Relaxed structures from a DFT study of interstitial O near the interface of SiO2 on Si3N4

They can include metastable forms and reference structures, such as a clean host or a free molecule. Learned potentials proposed many of the starting structures, and made any amorphous part.

A periodic cell (H11N81O76Si97, charge -1, net moment 1 μB), relaxed in r2SCAN:
265
Lattice="11.3 0 0 0 11.3 0 0.0291 0.0511 25.4063" pbc="T T T"
O 6.316 10.145 0.121
Si 6.881 8.623 0.232
N 1.809 6.476 0.328
Si 3.225 9.737 0.294
O 10.511 10.59 0.314
O 9.004 5.914 0.365
N 10.732 7.866 0.417
Si 9.648 2.259 0.679
O 5 5.932 0.786
N 4.199 8.372 0.802
O 11.103 2.952 0.918
N 1.685 9.274 0.86
Si 1.168 2.015 1.046
Si 6.133 4.811 1.082
N 3.792 11.154 1.067
N 8.322 3.109 1.278
Si 3.492 3.833 1.309
Si 5.526 10.922 1.264
Si 10.024 6.62 1.406
N 6.285 1.051 1.593
O 2.575 2.537 1.649
N 5.101 3.52 1.711
N 9.278 0.875 1.819
N 6.643 7.969 1.819
Si 10.634 11.13 1.879
N 11.222 5.509 1.983
Si 1.543 6.137 1.952
Si 7.791 1.606 2.063
N 0.69 0.885 2.205
N 2.731 4.965 2.319
N 7.123 5.29 2.425
Si 5.046 8.424 2.367
Si 1.322 9.195 2.564
Si 5.535 2.164 2.71
Si 8.056 3.902 2.795
N 10.998 9.771 2.844
N 5.224 10.066 2.78
N 9.169 7.11 2.894
Si 3.772 11.029 2.867
Si 7.413 6.934 2.95
H 10.286 9.057 2.955
N 1.497 7.545 3.061
N 7.091 2.555 3.397
Si 11.003 4.616 3.44
H 3.645 6.899 3.478
N 2.402 10.19 3.49
N 4.323 1.272 3.607
N 0.903 3.426 3.723
N 9.514 3.85 3.719
N 4.428 7.499 3.686
Si 0.729 1.696 3.826
Si 2.408 4.247 3.84
H 9.743 1.854 4.108
N 10.492 1.274 4.45
Si 9.682 6.712 4.535
N 11.187 5.993 4.622
N 6.855 7.383 4.576
N 2.443 5.671 4.72
Si 1.367 6.92 4.718
N 1.987 1.144 4.884
N 3.468 3.53 4.968
Si 3.55 1.868 5.09
N 8.463 5.545 5.117
Si 1.923 10.716 5.09
H 7.463 2.435 5.199
Si 5.27 7.221 5.162
Si 9.067 4.009 5.451
N 0.366 10.409 5.671
Si 10.322 0.309 5.798
N 9.3 7.77 5.842
N 8.129 2.678 5.941
Si 7.815 6.844 5.924
Si 3.336 4.988 5.956
N 4.89 5.681 6.014
N 1.876 7.694 6.202
N 3.11 10.137 6.208
H 5.609 10.706 6.209
N 8.972 10.662 6.273
H 10.914 4.961 6.366
N 4.22 1.532 6.644
N 10.227 4.267 6.635
N 5.1 8.293 6.551
Si 3.383 8.519 6.788
Si 9.34 9.068 6.9
Si 4.376 11.119 6.872
N 10.777 0.839 7.334
N 2.311 5.143 7.365
Si 5.829 5.271 7.423
N 7.031 6.562 7.396
Si 0.394 10.631 7.386
Si 7.513 2.467 7.531
N 6.113 3.552 7.571
Si 1.853 6.769 7.733
N 6.857 0.832 7.844
N 7.742 9.152 7.753
Si 8.051 10.887 7.758
Si 6.361 8.145 7.869
N 10.802 9.269 7.943
Si 4.715 2.569 8.047
N 1.661 0.185 8.172
Si 10.301 3.758 8.234
N 0.639 3.127 8.26
N 3.197 7.668 8.301
Si 0.552 1.469 8.477
N 8.961 2.693 8.503
Si 2.015 4.024 8.645
N 4.321 10.783 8.584
N 4.946 5.543 8.847
N 3.342 3.08 8.91
N 0.596 6.93 8.915
Si 5.721 0.362 9.174
N 8.91 11.167 9.22
Si 0.28 8.583 9.298
Si 2.702 10.843 9.344
Si 4.321 7.011 9.441
N 5.63 8.151 9.473
Si 9.421 1.476 9.647
N 5.252 1.894 9.582
N 10.239 4.84 9.562
H 5.278 4.954 9.602
N 1.752 9.478 9.858
N 11.104 1.31 10.037
N 1.724 4.832 10.146
H 9.397 4.783 10.115
Si 0.257 5.725 10.183
N 6.468 10.645 10.286
N 2.604 0.854 10.525
Si 3.792 2.235 10.474
Si 8.039 11.18 10.689
N 10.909 8.707 10.87
Si 5.828 9.163 10.857
N 8.374 1.587 10.987
N 3.848 6.524 11.025
H 8.788 7.089 11.008
Si 2.934 5.029 11.332
O 3.76 0.865 11.512
Si 1.162 9.278 11.467
Si 0.609 1.083 11.565
N 3.727 3.532 11.682
Si 9.97 7.565 11.741
N 11.153 6.261 11.804
N 4.409 9.205 11.91
O 6.972 8.753 11.97
Si 3.723 7.661 12.315
N 0.904 10.739 12.272
N 8.613 10.78 12.273
N 2 8.047 12.436
Si 8.928 1.204 12.546
N 10.555 1.644 12.708
O 2.219 5.432 12.753
Si 1.124 6.617 12.919
O 5.61 4.734 12.975
Si 7.347 9.967 13.03
N 5.998 11.088 13.075
Si 4.474 3.569 13.273
N 9.607 8.172 13.304
Si 4.506 10.276 13.331
H 10.178 8.988 13.51
O 7.895 1.686 13.721
O 5.282 2.254 13.705
N 4.621 7.057 13.754
Si 1.526 10.752 13.85
O 3.121 10.996 13.762
Si 5.987 5.984 13.924
O 7.437 6.771 13.899
Si 6.388 1.157 14.019
Si 11.296 1.95 14.171
O 1.104 3.124 14.209
O 0.766 6.824 14.505
Si 8.405 7.962 14.504
O 3.518 3.813 14.621
O 0.766 0.602 14.668
O 1.157 9.422 14.691
N 7.554 9.457 14.67
N 4.845 9.538 14.904
Si 4.45 7.936 15.233
O 10.212 2.316 15.305
O 6.173 5.204 15.349
Si 2.176 3.314 15.413
Si 1.392 8.018 15.43
O 6.324 0.523 15.531
O 2.944 7.721 15.749
Si 6.257 10.176 15.651
O 9.109 7.756 15.95
O 2.379 1.883 16.226
O 5.498 7.404 16.384
O 1.459 4.354 16.497
Si 6.257 6.006 16.74
Si 10.218 2.012 16.874
O 10.399 5.734 16.857
O 0.761 8.171 16.913
O 8.728 1.524 17.199
Si 9.247 6.798 17.239
Si 1.66 0.882 17.337
O 0.052 0.952 17.295
O 6.164 9.934 17.272
Si 0.153 4.659 17.448
O 7.742 6.177 17.378
O 1.937 10.55 17.433
O 10.566 3.339 17.71
O 5.421 5.123 17.765
Si 1.193 9.232 18.075
O 4.671 2.763 18.354
Si 7.942 1.779 18.57
O 7.255 3.248 18.593
Si 5.821 10.749 18.632
O 2.245 1.537 18.71
Si 5.773 3.893 18.73
O 9.641 7.522 18.656
O 11.084 9.712 18.731
O 4.357 0.128 18.763
O 6.802 0.698 18.757
O 0.567 5.18 18.914
Si 3.807 1.617 19.109
O 2.079 8.4 19.189
Si 9.968 8.856 19.534
O 9.022 1.502 19.735
O 8.557 9.602 19.777
O 6.021 9.827 19.961
O 5.711 4.589 20.185
O 3.832 6.563 20.2
Si 0.725 4.995 20.507
Si 2.503 7.476 20.471
O 3.902 2.107 20.649
O 1.818 3.813 20.701
Si 7.367 9.841 20.867
O 1.324 6.448 20.966
O 10.599 8.746 21.043
Si 4.824 5.604 21.077
Si 8.955 0.989 21.263
O 10.644 4.557 21.301
Si 3.113 3.241 21.485
O 7.659 11.317 21.529
O 10.237 0.068 21.614
O 2.897 8.467 21.706
O 3.961 4.545 21.962
O 5.792 6.518 21.972
O 7.285 8.694 22.01
O 8.948 2.407 22.057
Si 10.84 9.958 22.125
O 1.121 10.265 22.352
Si 10.039 3.549 22.464
O 2.651 2.45 22.792
Si 6.814 7.387 22.868
Si 2.195 9.211 22.948
O 11.282 2.669 22.984
O 8.097 6.471 23.268
O 10.138 9.458 23.488
Si 1.403 2.925 23.669
O 9.345 4.323 23.712
O 1.447 4.608 23.741
O 1.284 8.147 23.774
O 3.683 6.546 23.988
O 3.229 9.833 24.046
Si 8.337 5.361 24.44
N 6.118 7.781 24.384
Si 2.544 5.501 24.562
H 9.551 1.815 24.718
O 1.507 1.861 24.89
O 6.921 4.769 25.014
Si 4.705 7.169 25.124
Si 9.971 9.268 25.079
O 3.368 4.238 25.164
O 8.452 8.88 25.338
Si 1.086 7.993 25.368

A periodic cell (H11N81O76Si97), relaxed in r2SCAN:
265
Lattice="11.3 0 0 0 11.3 0 0.0291 0.0511 25.4063" pbc="T T T"
O 6.302 10.147 0.128
Si 6.872 8.627 0.232
N 1.798 6.474 0.33
Si 3.215 9.735 0.3
O 10.51 10.591 0.311
O 9.001 5.901 0.362
N 10.72 7.867 0.418
Si 9.634 2.256 0.673
O 4.994 5.929 0.782
N 4.188 8.369 0.803
O 11.088 2.948 0.923
N 1.676 9.27 0.868
Si 1.159 2.017 1.043
Si 6.126 4.807 1.073
N 3.777 11.152 1.08
N 8.307 3.103 1.278
Si 3.482 3.834 1.313
Si 5.511 10.919 1.272
Si 10.013 6.619 1.401
N 6.27 1.046 1.605
O 2.561 2.542 1.659
N 5.091 3.518 1.714
N 9.266 0.871 1.813
N 6.631 7.969 1.819
Si 10.625 11.128 1.873
N 11.211 5.509 1.988
Si 1.532 6.136 1.952
Si 7.779 1.601 2.063
N 0.684 0.882 2.204
N 2.724 4.969 2.328
N 7.112 5.288 2.422
Si 5.033 8.42 2.363
Si 1.307 9.193 2.568
Si 5.522 2.163 2.715
Si 8.041 3.899 2.791
N 10.984 9.772 2.846
N 5.21 10.059 2.791
Si 7.397 6.931 2.943
N 9.154 7.107 2.893
H 10.271 9.057 2.944
Si 3.76 11.022 2.877
N 1.48 7.543 3.068
N 7.08 2.553 3.402
Si 10.988 4.615 3.439
H 3.629 6.888 3.461
N 2.388 10.182 3.507
N 4.309 1.269 3.622
N 0.887 3.425 3.729
N 9.499 3.849 3.722
N 4.405 7.492 3.68
Si 0.716 1.694 3.817
Si 2.391 4.244 3.84
H 9.731 1.865 4.073
N 10.47 1.279 4.43
Si 9.66 6.712 4.53
N 11.165 5.991 4.631
N 6.831 7.378 4.575
N 2.415 5.663 4.733
Si 1.344 6.916 4.717
N 1.962 1.141 4.898
N 3.45 3.526 4.976
Si 3.53 1.864 5.094
N 8.444 5.543 5.121
Si 1.894 10.714 5.093
H 7.448 2.439 5.184
Si 5.244 7.216 5.152
Si 9.049 4.009 5.446
N 0.325 10.403 5.659
Si 10.278 0.305 5.76
N 9.272 7.77 5.843
N 8.102 2.681 5.94
Si 7.789 6.84 5.919
Si 3.315 4.981 5.958
N 4.864 5.682 6.019
N 1.852 7.687 6.211
N 3.066 10.143 6.245
N 8.925 10.667 6.257
H 10.89 4.968 6.354
H 5.542 10.673 6.418
N 5.066 8.285 6.548
N 10.207 4.275 6.639
N 4.177 1.545 6.674
Si 3.353 8.515 6.789
Si 9.291 9.072 6.888
Si 4.277 11.144 6.964
N 10.724 0.848 7.298
N 2.302 5.137 7.386
Si 5.801 5.284 7.423
N 7.008 6.566 7.398
Si 0.337 10.627 7.364
Si 7.479 2.485 7.522
N 6.084 3.564 7.578
Si 1.837 6.767 7.74
N 7.7 9.162 7.742
Si 7.99 10.895 7.732
N 6.812 0.86 7.869
Si 6.328 8.147 7.853
N 10.754 9.275 7.95
N 1.607 0.188 8.143
Si 4.702 2.579 8.064
Si 10.269 3.787 8.238
N 0.605 3.14 8.29
N 3.17 7.678 8.316
Si 0.512 1.48 8.407
N 8.929 2.719 8.499
Si 1.992 4.027 8.662
N 4.21 10.895 8.705
N 3.308 3.056 8.934
N 4.924 5.55 8.857
N 0.583 6.932 8.934
Si 5.688 0.405 9.222
N 8.866 11.173 9.19
Si 0.234 8.582 9.297
Si 4.304 7.025 9.443
Si 2.579 10.91 9.389
N 5.608 8.173 9.465
Si 9.381 1.474 9.594
N 5.254 1.948 9.641
N 10.228 4.844 9.587
H 5.31 4.999 9.617
N 1.701 9.505 9.872
N 11.066 1.253 9.976
H 9.373 4.822 10.123
N 1.72 4.83 10.172
Si 0.252 5.726 10.206
N 6.45 10.668 10.3
Si 3.785 2.321 10.493
N 2.296 0.967 10.619
Si 8.036 11.182 10.678
N 10.895 8.678 10.887
Si 5.833 9.168 10.854
N 8.413 1.589 10.987
N 3.853 6.535 11.037
H 8.778 7.051 11.067
Si 2.94 5.054 11.35
Si 0.538 0.833 11.419
O 3.556 0.933 11.453
Si 1.165 9.201 11.476
N 3.748 3.568 11.708
N 11.162 6.245 11.838
Si 9.968 7.538 11.778
O 7.004 8.763 11.947
N 4.433 9.204 11.929
N 8.669 10.768 12.243
Si 3.751 7.66 12.336
N 0.916 10.668 12.295
N 2.015 8.02 12.446
Si 9.026 1.181 12.51
N 10.725 1.598 12.622
O 2.233 5.42 12.781
O 5.658 4.767 12.959
Si 1.135 6.598 12.952
Si 7.396 9.962 13.019
N 6.044 11.091 13.062
Si 4.547 3.592 13.278
N 9.637 8.17 13.334
Si 4.564 10.261 13.351
H 10.224 8.975 13.535
O 5.394 2.279 13.64
O 8.012 1.65 13.706
O 3.163 10.998 13.716
N 4.65 7.065 13.768
Si 6.026 6.001 13.934
O 7.468 6.795 13.913
Si 1.584 10.698 13.867
Si 6.475 1.163 13.996
O 1.219 3.046 14.145
Si 0.083 1.905 14.151
O 0.804 6.808 14.537
Si 8.435 7.977 14.536
O 3.594 3.79 14.628
O 0.812 0.551 14.659
O 1.239 9.382 14.708
N 7.59 9.476 14.664
N 4.88 9.546 14.919
O 10.264 2.284 15.234
O 6.208 5.199 15.344
Si 4.496 7.937 15.258
Si 2.24 3.285 15.4
O 6.378 0.543 15.509
Si 1.444 7.984 15.474
Si 6.3 10.197 15.656
O 2.998 7.696 15.788
O 9.129 7.785 15.982
O 2.421 1.859 16.214
O 1.481 4.334 16.438
O 5.57 7.407 16.378
Si 6.307 5.995 16.742
Si 10.238 2.011 16.824
O 10.457 5.762 16.832
O 0.796 8.163 16.937
O 8.746 1.541 17.153
Si 1.687 0.88 17.343
O 0.079 0.964 17.258
Si 9.291 6.798 17.252
O 6.194 9.951 17.266
Si 0.189 4.659 17.414
O 7.796 6.148 17.368
O 1.953 10.55 17.44
O 10.572 3.354 17.629
O 5.453 5.126 17.762
Si 1.214 9.236 18.098
O 4.69 2.774 18.357
Si 7.974 1.786 18.543
O 7.283 3.253 18.579
Si 5.843 10.764 18.63
O 4.377 0.141 18.749
O 6.828 0.709 18.728
O 2.264 1.551 18.706
Si 5.8 3.897 18.734
O 9.679 7.505 18.672
O 11.097 9.711 18.734
O 0.61 5.139 18.886
Si 3.828 1.627 19.113
O 2.107 8.412 19.202
Si 9.986 8.849 19.546
O 9.06 1.491 19.696
O 8.567 9.582 19.772
O 6.037 9.838 19.953
O 5.736 4.595 20.185
O 3.846 6.558 20.202
Si 0.746 4.983 20.489
Si 2.519 7.472 20.479
O 3.921 2.103 20.654
O 1.841 3.808 20.7
O 1.328 6.444 20.939
Si 7.381 9.843 20.863
Si 4.841 5.602 21.08
O 10.618 8.745 21.05
Si 8.978 0.993 21.233
O 10.659 4.553 21.276
Si 3.131 3.237 21.492
O 7.678 11.326 21.5
O 10.253 0.07 21.598
O 2.902 8.456 21.72
O 8.959 2.415 22.016
O 3.983 4.539 21.964
O 5.801 6.524 21.973
O 7.285 8.706 22.014
Si 10.85 9.964 22.127
Si 10.044 3.554 22.443
O 1.129 10.269 22.356
O 2.656 2.449 22.796
Si 6.816 7.397 22.87
O 11.282 2.673 22.975
Si 2.197 9.209 22.954
O 8.1 6.484 23.273
O 10.133 9.468 23.485
Si 1.403 2.928 23.663
O 9.338 4.325 23.688
O 1.446 4.612 23.732
O 1.277 8.15 23.779
O 3.675 6.547 23.988
O 3.225 9.833 24.055
Si 8.335 5.359 24.43
N 6.112 7.785 24.384
Si 2.536 5.503 24.561
H 9.538 1.819 24.709
O 1.5 1.869 24.889
O 6.918 4.767 25.008
Si 4.7 7.17 25.121
Si 9.963 9.271 25.075
O 3.355 4.239 25.169
O 8.444 8.888 25.341
Si 1.076 7.993 25.371

A periodic cell (H11N81O76Si97), relaxed in r2SCAN:
265
Lattice="11.3 0 0 0 11.3 0 0.0291 0.0511 25.4063" pbc="T T T"
O 6.319 10.141 0.108
Si 6.881 8.618 0.223
N 1.808 6.472 0.318
Si 3.226 9.738 0.279
O 10.508 10.587 0.312
O 9 5.914 0.366
N 10.734 7.865 0.412
Si 9.655 2.258 0.676
O 4.994 5.932 0.784
N 4.198 8.373 0.791
N 1.686 9.273 0.847
O 11.108 2.954 0.919
Si 1.171 2.014 1.046
Si 6.129 4.813 1.079
N 3.795 11.155 1.051
Si 5.529 10.92 1.248
N 8.325 3.106 1.269
Si 3.493 3.83 1.301
Si 10.026 6.622 1.399
N 6.287 1.049 1.582
O 2.576 2.536 1.654
N 5.101 3.52 1.708
N 9.284 0.877 1.824
N 6.643 7.967 1.812
Si 1.545 6.136 1.941
Si 10.635 11.127 1.873
N 11.222 5.512 1.982
Si 7.793 1.603 2.054
N 0.688 0.886 2.208
N 2.731 4.964 2.31
N 7.123 5.29 2.423
Si 5.046 8.424 2.354
Si 1.324 9.194 2.548
Si 5.537 2.162 2.698
Si 8.056 3.9 2.781
N 11.001 9.771 2.845
N 5.225 10.066 2.767
Si 3.775 11.029 2.847
Si 7.416 6.934 2.941
N 9.172 7.117 2.89
H 10.29 9.051 2.931
N 1.501 7.546 3.052
N 7.093 2.552 3.389
Si 11.002 4.619 3.435
H 3.65 6.897 3.47
N 2.404 10.192 3.472
N 4.325 1.269 3.596
N 0.9 3.429 3.725
N 9.512 3.851 3.713
N 4.43 7.501 3.68
Si 0.731 1.699 3.821
Si 2.407 4.244 3.826
H 9.732 1.814 4.095
N 10.5 1.279 4.468
Si 9.685 6.724 4.529
N 11.189 5.999 4.624
N 6.86 7.388 4.573
N 2.445 5.67 4.708
Si 1.372 6.921 4.705
N 1.99 1.143 4.882
N 3.468 3.526 4.961
Si 3.557 1.863 5.077
N 8.468 5.556 5.11
Si 5.277 7.222 5.149
Si 1.939 10.713 5.069
H 7.443 2.452 5.178
Si 9.056 4.015 5.433
N 0.391 10.407 5.685
Si 10.349 0.303 5.803
N 8.094 2.701 5.934
Si 3.339 4.983 5.935
Si 7.815 6.845 5.922
N 9.3 7.778 5.851
N 4.889 5.681 6.01
H 5.667 10.727 6.033
N 1.889 7.692 6.198
N 3.131 10.127 6.18
H 10.898 4.969 6.342
N 8.986 10.68 6.295
N 5.116 8.294 6.546
N 4.244 1.507 6.624
N 10.213 4.275 6.622
Si 3.398 8.513 6.779
Si 4.457 11.088 6.772
Si 9.352 9.077 6.907
N 10.824 0.84 7.338
N 2.309 5.134 7.345
Si 5.816 5.258 7.416
N 7.029 6.55 7.398
Si 0.446 10.638 7.395
Si 7.478 2.478 7.514
N 6.069 3.529 7.597
Si 1.859 6.767 7.718
N 7.752 9.16 7.773
Si 8.05 10.895 7.76
N 6.853 0.843 7.871
Si 6.367 8.14 7.863
N 10.815 9.301 7.955
Si 4.674 2.522 8.067
N 1.715 0.193 8.223
Si 10.27 3.788 8.22
N 0.585 3.147 8.286
N 3.217 7.64 8.296
Si 0.599 1.483 8.448
N 8.931 2.725 8.488
N 4.418 10.687 8.459
Si 1.972 4.04 8.616
N 3.202 2.956 8.848
N 4.926 5.496 8.847
N 0.582 6.951 8.887
Si 5.694 0.358 9.172
N 8.924 11.216 9.229
Si 0.308 8.6 9.286
Si 2.841 10.752 9.282
Si 4.33 6.974 9.442
N 5.65 8.113 9.478
Si 9.39 1.536 9.629
N 5.109 1.849 9.635
N 10.244 4.845 9.57
H 5.31 4.926 9.594
N 1.812 9.455 9.82
N 11.117 1.28 10.022
H 9.351 4.965 10.025
N 1.758 4.915 10.09
Si 0.264 5.755 10.157
N 6.482 10.653 10.284
Si 3.433 2.107 10.388
O 3.205 0.426 10.534
Si 8.044 11.211 10.7
Si 5.881 9.142 10.839
H 8.84 7.16 10.932
N 10.959 8.77 10.873
N 8.399 1.626 11.006
N 3.882 6.461 11.04
N 1.687 2.339 11.142
Si 2.904 5 11.337
Si 1.229 9.317 11.428
Si 0.514 1.105 11.587
N 3.619 3.385 11.739
Si 10 7.615 11.712
N 11.171 6.304 11.777
O 7.05 8.758 11.934
N 4.478 9.165 11.908
N 1.002 10.825 12.217
Si 3.761 7.635 12.302
N 8.654 10.81 12.277
N 2.045 8.066 12.393
Si 8.949 1.226 12.558
N 10.6 1.672 12.727
O 2.2 5.427 12.752
O 5.534 4.684 12.945
Si 1.14 6.655 12.89
Si 7.402 9.95 13.023
N 6.048 11.07 13.057
Si 4.45 3.504 13.325
N 9.589 8.178 13.282
Si 4.577 10.238 13.315
H 10.176 8.964 13.547
O 3.244 11.135 13.569
O 7.919 1.695 13.734
O 5.284 2.204 13.725
N 4.63 7.029 13.744
O 7.429 6.723 13.835
Si 1.663 10.808 13.795
Si 5.977 5.937 13.891
Si 6.419 1.129 14.029
Si 0.016 1.954 14.225
O 1.1 3.141 14.262
O 0.781 6.907 14.465
Si 8.386 7.91 14.476
O 0.855 0.618 14.618
O 1.402 9.471 14.646
O 3.517 3.777 14.661
N 7.537 9.41 14.658
N 4.817 9.525 14.898
Si 4.47 7.901 15.227
O 10.195 2.245 15.319
O 6.185 5.154 15.308
Si 1.462 8.052 15.413
O 6.352 0.483 15.528
Si 2.176 3.308 15.476
Si 6.251 10.14 15.658
O 2.981 7.652 15.778
O 9.095 7.698 15.912
O 2.372 1.872 16.265
O 5.561 7.376 16.334
O 1.482 4.362 16.54
Si 6.28 5.957 16.707
Si 10.21 1.985 16.905
O 10.426 5.728 16.852
O 0.764 8.234 16.853
O 8.718 1.511 17.212
Si 9.251 6.77 17.225
O 0.053 0.927 17.299
O 6.128 9.907 17.273
Si 1.661 0.873 17.387
O 7.761 6.112 17.351
Si 0.16 4.656 17.477
O 1.95 10.55 17.463
O 10.577 3.326 17.7
O 5.413 5.094 17.72
Si 1.186 9.232 18.078
O 4.647 2.753 18.349
Si 7.921 1.765 18.581
O 7.232 3.231 18.584
O 9.628 7.52 18.628
Si 5.801 10.729 18.64
O 6.789 0.673 18.74
Si 5.753 3.883 18.719
O 11.07 9.702 18.718
O 4.343 0.12 18.773
O 2.233 1.536 18.754
O 0.549 5.172 18.943
Si 3.804 1.61 19.133
O 2.055 8.367 19.172
Si 9.953 8.847 19.526
O 9.003 1.501 19.741
O 8.542 9.591 19.764
O 6.009 9.809 19.965
O 5.697 4.599 20.159
O 3.821 6.556 20.194
Si 0.725 4.985 20.537
Si 2.493 7.466 20.472
O 3.921 2.108 20.665
O 1.826 3.809 20.71
Si 7.361 9.829 20.867
O 1.32 6.442 20.984
O 10.589 8.736 21.03
Si 4.82 5.605 21.072
Si 8.945 0.981 21.27
O 10.643 4.543 21.32
Si 3.122 3.239 21.498
O 7.647 11.307 21.523
O 10.227 0.056 21.601
O 2.893 8.473 21.689
O 3.971 4.543 21.966
O 5.795 6.518 21.958
O 7.293 8.683 22.008
O 8.944 2.395 22.068
Si 10.834 9.949 22.115
O 1.114 10.26 22.335
Si 10.037 3.533 22.48
O 2.656 2.442 22.799
Si 6.818 7.376 22.864
Si 2.193 9.212 22.935
O 11.283 2.651 22.991
O 8.098 6.456 23.262
O 10.137 9.452 23.481
Si 1.405 2.915 23.672
O 9.346 4.308 23.728
O 1.446 4.6 23.734
O 1.285 8.145 23.762
O 3.682 6.54 23.979
O 3.227 9.833 24.032
Si 8.336 5.354 24.442
N 6.119 7.772 24.377
Si 2.544 5.495 24.552
H 9.561 1.801 24.719
O 1.511 1.853 24.894
O 6.918 4.768 25.015
Si 4.704 7.166 25.115
Si 9.97 9.265 25.073
O 3.366 4.231 25.157
O 8.454 8.872 25.333
Si 1.087 7.991 25.356
